Relaxed structures: P4/mbm Hf3Ge2(100) on Pm-3m Ba3SnO(110)

5 cells of Hf3Ge2(100) on 3 of Ba3SnO(110), with [01-1] along [1-10]; the film is strained by +0.4% and −4.3% in the plane and +1.6% along its normal. The learned potential PET-MAD placed the film on the substrate, for up to three pairs of terminations. DFT then relaxed up to 6 Å on each side of the interface, with the rest of the substrate held and the rest of the film rigid, and the same atoms of each slab alone.

The interface (27 Ba, 40 Ge, 60 Hf, 9 O and 9 Sn atoms), relaxed in r2SCAN+rVV10:
145
Lattice="0 7.6901 0 -16.3132 0 0 0 0 40.32" pbc="T T F"
Ba -13.599 6.254 7.227
Ba -8.161 6.254 7.227
Ba -2.723 6.254 7.227
Ba -10.881 3.695 8.576
Ba -5.443 3.695 8.576
Ba -0.005 3.695 8.576
O -13.596 4.202 8.673
O -8.159 4.202 8.673
O -2.721 4.202 8.673
Sn -10.877 7.58 8.892
Sn -5.439 7.58 8.892
Sn -0.002 7.58 8.892
Ba -13.594 1.771 10.443
Ba -8.156 1.771 10.443
Ba -2.719 1.771 10.443
Ba -13.594 5.558 10.859
Ba -8.156 5.558 10.859
Ba -2.719 5.558 10.859
O -13.594 0 12.567
Ba -10.876 0 12.567
O -8.157 0 12.567
Ba -5.438 0 12.567
O -2.719 0 12.567
Ba 0 0 12.567
Sn -10.876 3.845 12.567
Sn -5.438 3.845 12.567
Sn 0 3.845 12.567
Ba -8.405 2.087 14.275
Ba -2.48 2.072 14.288
Ba -13.097 5.69 14.358
Ba -13.504 1.925 14.77
Ba -3.45 5.67 14.759
Ba -8.15 5.677 15.2
O -13.526 4.126 16.148
O -8.772 3.587 16.235
O -2.467 4 16.153
Ba -16.212 4.116 16.174
Sn -10.791 7.618 16.644
Sn -16.302 0.901 16.996
Ba -11.071 3.7 17.336
Ba -3.676 2.256 17.685
Sn -5.673 6.554 17.66
Ba -7.748 1.986 17.842
Ba -13.857 6.12 17.872
Ba -2.119 6.212 18.03
Hf -14.607 1.461 19.623
Hf -0.984 2.624 19.647
Hf -10.956 7.519 19.582
Hf -4.899 4.633 19.733
Hf -7.901 6.097 19.67
Ge -9.18 3.734 20.431
Ge -2.594 0.591 20.542
Ge -5.882 2.218 20.485
Ge -12.325 5.235 20.473
Ge -15.744 6.779 20.495
Hf -5.194 7.353 20.823
Hf -11.776 2.629 20.928
Hf -14.995 4.222 20.907
Hf -8.529 1.154 21.021
Hf -1.998 5.658 21.047
Hf -3.601 2.623 22.027
Hf -6.899 4.166 22.035
Hf -10.078 5.702 22.039
Hf -13.417 7.217 21.985
Hf -0.331 1.043 22.087
Ge -10.802 0.619 22.3
Ge -14.036 2.164 22.287
Ge -0.944 3.656 22.299
Ge -4.297 5.277 22.322
Ge -7.464 6.799 22.302
Hf -9.602 2.924 23.231
Hf -12.836 4.449 23.236
Hf -6.298 1.386 23.258
Hf -16.108 5.971 23.25
Hf -3.074 7.54 23.264
Ge -14.894 0.566 24.174
Ge -1.868 2.117 24.182
Ge -5.115 3.662 24.17
Ge -8.391 5.202 24.184
Ge -11.651 6.73 24.158
Hf -9.014 0.14 24.439
Hf -12.281 1.667 24.441
Hf -2.49 4.743 24.43
Hf -15.536 3.194 24.456
Hf -5.76 6.285 24.464
Hf -0.867 0.128 25.637
Hf -4.129 1.665 25.637
Hf -7.392 3.204 25.637
Hf -10.655 4.742 25.637
Hf -13.917 6.28 25.637
Ge -6.753 0.579 25.9
Ge -10.015 2.116 25.9
Ge -13.278 3.655 25.9
Ge -0.227 5.193 25.9
Ge -3.49 6.731 25.9
Hf -14.466 1.375 26.839
Hf -1.415 2.913 26.839
Hf -4.678 4.451 26.839
Hf -7.941 5.989 26.839
Hf -11.203 7.527 26.839
Ge -2.609 0.638 27.781
Ge -5.872 2.176 27.781
Ge -9.134 3.714 27.781
Ge -12.397 5.252 27.781
Ge -15.66 6.79 27.781
Hf -8.493 1.089 28.044
Hf -11.756 2.627 28.044
Hf -15.019 4.165 28.044
Hf -1.968 5.703 28.044
Hf -5.231 7.241 28.044
Hf -0.336 1.096 29.251
Hf -3.599 2.634 29.251
Hf -6.862 4.172 29.251
Hf -10.124 5.71 29.251
Hf -13.387 7.248 29.251
Ge -10.764 0.634 29.503
Ge -14.026 2.173 29.503
Ge -0.976 3.711 29.503
Ge -4.238 5.249 29.503
Ge -7.501 6.787 29.503
Hf -6.308 1.38 30.396
Hf -9.571 2.918 30.396
Hf -12.833 4.456 30.396
Hf -16.096 5.994 30.396
Hf -3.046 7.532 30.396
Ge -14.917 0.595 31.435
Ge -1.867 2.133 31.435
Ge -5.129 3.671 31.435
Ge -8.392 5.209 31.435
Ge -11.655 6.747 31.435
Hf -8.99 0.158 31.644
Hf -12.253 1.696 31.644
Hf -15.515 3.233 31.644
Hf -2.465 4.772 31.644
Hf -5.727 6.31 31.644
Hf -4.217 1.53 32.666
Hf -7.48 3.068 32.666
Hf -10.743 4.606 32.666
Hf -14.005 6.144 32.666
Hf -0.955 7.682 32.666
Ge -6.702 0.61 33.095
Ge -9.965 2.148 33.095
Ge -13.228 3.686 33.095
Ge -0.177 5.224 33.095
Ge -3.44 6.762 33.095

The strained slab of P4/mbm Hf3Ge2(100) alone (40 Ge and 60 Hf atoms), relaxed in r2SCAN+rVV10:
100
Lattice="0 7.6901 0 -16.3132 0 0 0 0 26.88" pbc="T T F"
Hf -14.378 1.354 6.792
Hf -1.326 2.89 6.791
Hf -4.594 4.432 6.792
Hf -7.85 5.966 6.791
Hf -11.118 7.507 6.791
Ge -2.638 0.613 7.473
Ge -5.902 2.152 7.472
Ge -9.164 3.689 7.473
Ge -12.427 5.228 7.472
Ge -15.69 6.766 7.472
Hf -8.491 1.106 7.868
Hf -11.753 2.646 7.868
Hf -15.016 4.184 7.868
Hf -1.965 5.721 7.868
Hf -5.228 7.26 7.868
Hf -0.326 1.066 9.033
Hf -3.589 2.604 9.032
Hf -6.852 4.142 9.033
Hf -10.114 5.681 9.032
Hf -13.377 7.218 9.033
Ge -10.752 0.638 9.322
Ge -14.015 2.176 9.322
Ge -0.964 3.714 9.322
Ge -4.227 5.252 9.322
Ge -7.489 6.79 9.322
Hf -6.311 1.379 10.258
Hf -9.574 2.917 10.258
Hf -12.837 4.455 10.258
Hf -16.099 5.993 10.258
Hf -3.049 7.532 10.258
Ge -14.899 0.577 11.186
Ge -1.849 2.115 11.186
Ge -5.111 3.653 11.186
Ge -8.374 5.191 11.186
Ge -11.636 6.729 11.186
Hf -9.001 0.131 11.456
Hf -12.263 1.669 11.456
Hf -15.526 3.207 11.456
Hf -2.475 4.745 11.456
Hf -5.738 6.283 11.456
Hf -0.855 0.125 12.648
Hf -4.118 1.663 12.648
Hf -7.38 3.201 12.648
Hf -10.643 4.739 12.648
Hf -13.906 6.277 12.648
Ge -6.741 0.576 12.91
Ge -10.004 2.114 12.91
Ge -13.267 3.652 12.91
Ge -0.216 5.19 12.91
Ge -3.478 6.728 12.91
Hf -14.454 1.372 13.85
Hf -1.404 2.91 13.85
Hf -4.667 4.448 13.85
Hf -7.929 5.986 13.85
Hf -11.192 7.524 13.85
Ge -2.598 0.635 14.792
Ge -5.86 2.173 14.792
Ge -9.123 3.711 14.792
Ge -12.386 5.249 14.792
Ge -15.648 6.787 14.792
Hf -8.482 1.086 15.054
Hf -11.745 2.624 15.054
Hf -15.007 4.162 15.054
Hf -1.957 5.7 15.054
Hf -5.219 7.239 15.054
Hf -0.325 1.093 16.261
Hf -3.588 2.631 16.261
Hf -6.85 4.169 16.261
Hf -10.113 5.707 16.261
Hf -13.376 7.245 16.261
Ge -10.752 0.632 16.514
Ge -14.015 2.17 16.514
Ge -0.964 3.708 16.514
Ge -4.227 5.246 16.514
Ge -7.489 6.784 16.514
Hf -6.297 1.378 17.407
Hf -9.559 2.916 17.407
Hf -12.822 4.454 17.407
Hf -16.085 5.992 17.407
Hf -3.034 7.53 17.407
Ge -14.906 0.592 18.445
Ge -1.855 2.131 18.445
Ge -5.118 3.668 18.445
Ge -8.381 5.207 18.445
Ge -11.643 6.745 18.445
Hf -8.979 0.155 18.654
Hf -12.241 1.693 18.654
Hf -15.504 3.231 18.654
Hf -2.454 4.769 18.654
Hf -5.716 6.307 18.654
Hf -4.206 1.527 19.677
Hf -7.469 3.065 19.677
Hf -10.731 4.604 19.677
Hf -13.994 6.141 19.677
Hf -0.943 7.679 19.677
Ge -6.691 0.607 20.105
Ge -9.954 2.145 20.105
Ge -13.216 3.683 20.105
Ge -0.166 5.221 20.105
Ge -3.428 6.759 20.105

The interface (27 Ba, 40 Ge, 60 Hf, 9 O and 9 Sn atoms), relaxed in r2SCAN+rVV10:
145
Lattice="0 7.6901 0 -16.3132 0 0 0 0 40.32" pbc="T T F"
Ba -13.599 6.254 7.031
Ba -8.161 6.254 7.031
Ba -2.723 6.254 7.031
Ba -10.881 3.695 8.38
Ba -5.443 3.695 8.38
Ba -0.005 3.695 8.38
O -13.596 4.202 8.477
O -8.159 4.202 8.477
O -2.721 4.202 8.477
Sn -10.877 7.58 8.697
Sn -5.439 7.58 8.697
Sn -0.002 7.58 8.697
Ba -13.594 1.771 10.247
Ba -8.156 1.771 10.247
Ba -2.719 1.771 10.247
Ba -13.594 5.558 10.663
Ba -8.156 5.558 10.663
Ba -2.719 5.558 10.663
O -13.594 0 12.371
Ba -10.876 0 12.371
O -8.157 0 12.371
Ba -5.438 0 12.371
O -2.719 0 12.371
Ba 0 0 12.371
Sn -10.876 3.845 12.371
Sn -5.438 3.845 12.371
Sn 0 3.845 12.371
Ba -2.68 2.087 14.134
Ba -8.031 1.984 14.267
Ba -13.587 5.558 14.323
Ba -8.337 5.57 14.298
Ba -2.734 5.856 14.423
Ba -13.568 1.822 14.973
Sn -5.322 0.203 15.793
O -2.715 3.883 15.862
O -14.171 3.91 16.059
O -7.78 3.952 16.177
Ba -5.127 3.713 16.639
Sn -10.947 7.269 16.823
Ba -0.408 3.804 16.93
Sn -15.861 7.689 17.431
Ba -7.617 6.362 17.501
Ba -9.264 2.822 17.866
Ba -13.312 4.969 18.064
Ba -3.026 7.632 18.274
Ge -12.028 1.814 19.884
Ge -2.259 4.74 19.9
Ge -8.65 0.273 20.043
Ge -15.251 3.222 19.999
Ge -5.476 6.25 19.992
Hf -11.101 7.064 20.048
Hf -14.618 0.695 20.091
Hf -1.426 2.304 20.411
Hf -4.733 3.784 20.481
Hf -7.989 5.389 20.579
Hf -16.274 5.222 21.376
Hf -6.417 0.588 21.464
Hf -9.782 2.167 21.51
Hf -13.014 3.663 21.502
Ge -13.522 6.349 21.482
Hf -3.218 6.67 21.536
Ge -0.54 0.148 21.629
Ge -3.767 1.642 21.624
Ge -10.421 4.854 21.559
Ge -7.083 3.209 21.672
Hf -12.431 0.937 22.616
Hf -15.696 2.451 22.651
Hf -2.606 3.971 22.662
Hf -5.877 5.517 22.693
Hf -9.172 7.093 22.667
Ge -14.5 4.759 23.538
Ge -4.691 0.121 23.59
Ge -7.959 1.67 23.579
Ge -11.228 3.217 23.58
Ge -1.411 6.269 23.566
Hf -2.056 1.188 23.839
Hf -5.32 2.729 23.838
Hf -8.616 4.288 23.812
Hf -11.874 5.834 23.799
Hf -15.105 7.361 23.792
Hf -10.238 1.206 25.014
Hf -13.498 2.751 24.987
Hf -0.431 4.282 25.02
Hf -3.69 5.819 25.023
Hf -6.967 7.366 25.023
Ge -12.858 0.113 25.288
Ge -16.121 1.651 25.288
Ge -3.07 3.189 25.288
Ge -6.333 4.727 25.288
Ge -9.595 6.265 25.288
Hf -4.258 0.91 26.228
Hf -7.521 2.448 26.228
Hf -10.783 3.986 26.228
Hf -14.046 5.524 26.228
Hf -0.995 7.062 26.228
Ge -8.714 0.172 27.17
Ge -11.977 1.711 27.17
Ge -15.24 3.249 27.17
Ge -2.189 4.787 27.17
Ge -5.452 6.325 27.17
Hf -14.599 0.624 27.432
Hf -1.548 2.162 27.432
Hf -4.811 3.7 27.432
Hf -8.073 5.238 27.432
Hf -11.336 6.776 27.432
Hf -6.441 0.625 28.619
Hf -9.703 2.163 28.619
Hf -12.966 3.701 28.619
Hf -16.228 5.239 28.619
Hf -3.178 6.777 28.619
Ge -0.561 0.169 28.88
Ge -3.823 1.707 28.88
Ge -7.086 3.245 28.88
Ge -10.349 4.783 28.88
Ge -13.611 6.321 28.88
Hf -12.418 0.906 29.811
Hf -15.681 2.444 29.811
Hf -2.63 3.982 29.811
Hf -5.893 5.52 29.811
Hf -9.156 7.058 29.811
Ge -4.701 0.096 30.751
Ge -7.964 1.634 30.751
Ge -11.226 3.172 30.751
Ge -14.489 4.71 30.751
Ge -1.438 6.248 30.751
Hf -2.084 1.202 31.04
Hf -5.347 2.74 31.04
Hf -8.61 4.277 31.04
Hf -11.872 5.816 31.04
Hf -15.135 7.354 31.04
Hf -10.234 1.167 32.211
Hf -13.497 2.706 32.211
Hf -0.446 4.244 32.211
Hf -3.709 5.782 32.211
Hf -6.972 7.32 32.211
Ge -12.81 0.143 32.537
Ge -16.073 1.681 32.537
Ge -3.022 3.219 32.537
Ge -6.285 4.757 32.537
Ge -9.548 6.295 32.537
Hf -4.298 0.935 33.305
Hf -7.56 2.474 33.305
Hf -10.823 4.012 33.305
Hf -14.085 5.55 33.305
Hf -1.035 7.088 33.305

The strained slab of P4/mbm Hf3Ge2(100) alone (40 Ge and 60 Hf atoms), relaxed in r2SCAN+rVV10:
100
Lattice="0 7.6901 0 -16.3132 0 0 0 0 26.88" pbc="T T F"
Ge -8.725 0.16 6.725
Ge -11.988 1.698 6.725
Ge -15.25 3.236 6.725
Ge -2.2 4.774 6.725
Ge -5.462 6.312 6.725
Hf -14.454 0.807 7.222
Hf -1.404 2.345 7.222
Hf -4.667 3.883 7.222
Hf -7.929 5.422 7.222
Hf -11.192 6.959 7.222
Hf -6.457 0.588 8.219
Hf -9.719 2.126 8.219
Hf -12.982 3.664 8.219
Hf -16.245 5.202 8.219
Hf -3.194 6.74 8.219
Ge -0.511 0.167 8.415
Ge -3.774 1.705 8.415
Ge -7.036 3.243 8.415
Ge -10.299 4.781 8.415
Ge -13.562 6.319 8.415
Hf -12.384 0.929 9.473
Hf -15.646 2.467 9.473
Hf -2.596 4.006 9.473
Hf -5.858 5.544 9.473
Hf -9.121 7.082 9.473
Ge -4.659 0.139 10.352
Ge -7.922 1.677 10.352
Ge -11.184 3.215 10.352
Ge -14.447 4.753 10.352
Ge -1.396 6.291 10.352
Hf -2.032 1.213 10.61
Hf -5.295 2.751 10.61
Hf -8.557 4.289 10.61
Hf -11.82 5.827 10.61
Hf -15.083 7.365 10.61
Hf -10.187 1.225 11.816
Hf -13.449 2.763 11.816
Hf -0.399 4.301 11.816
Hf -3.661 5.839 11.816
Hf -6.924 7.377 11.816
Ge -12.822 0.122 12.087
Ge -16.085 1.66 12.087
Ge -3.034 3.198 12.087
Ge -6.297 4.736 12.087
Ge -9.559 6.274 12.087
Hf -4.222 0.919 13.027
Hf -7.485 2.457 13.027
Hf -10.747 3.995 13.027
Hf -14.01 5.533 13.027
Hf -0.959 7.071 13.027
Ge -8.678 0.182 13.968
Ge -11.941 1.72 13.968
Ge -15.204 3.258 13.968
Ge -2.153 4.796 13.968
Ge -5.416 6.334 13.968
Hf -14.563 0.633 14.231
Hf -1.512 2.171 14.231
Hf -4.775 3.709 14.231
Hf -8.037 5.247 14.231
Hf -11.3 6.785 14.231
Hf -6.404 0.634 15.417
Hf -9.667 2.172 15.417
Hf -12.93 3.71 15.417
Hf -16.192 5.248 15.417
Hf -3.142 6.786 15.417
Ge -0.525 0.178 15.679
Ge -3.787 1.716 15.679
Ge -7.05 3.254 15.679
Ge -10.313 4.792 15.679
Ge -13.575 6.33 15.679
Hf -12.382 0.915 16.609
Hf -15.645 2.453 16.609
Hf -2.594 3.991 16.609
Hf -5.857 5.529 16.609
Hf -9.12 7.067 16.609
Ge -4.665 0.105 17.55
Ge -7.928 1.643 17.55
Ge -11.19 3.181 17.55
Ge -14.453 4.719 17.55
Ge -1.403 6.257 17.55
Hf -2.049 1.211 17.839
Hf -5.311 2.749 17.839
Hf -8.574 4.287 17.839
Hf -11.836 5.825 17.839
Hf -15.099 7.363 17.839
Hf -10.198 1.177 19.01
Hf -13.461 2.715 19.01
Hf -0.41 4.253 19.01
Hf -3.673 5.791 19.01
Hf -6.936 7.329 19.01
Ge -12.774 0.152 19.336
Ge -16.037 1.69 19.336
Ge -2.986 3.228 19.336
Ge -6.249 4.766 19.336
Ge -9.512 6.304 19.336
Hf -4.261 0.945 20.104
Hf -7.524 2.483 20.104
Hf -10.787 4.021 20.104
Hf -14.049 5.559 20.104
Hf -0.999 7.097 20.104
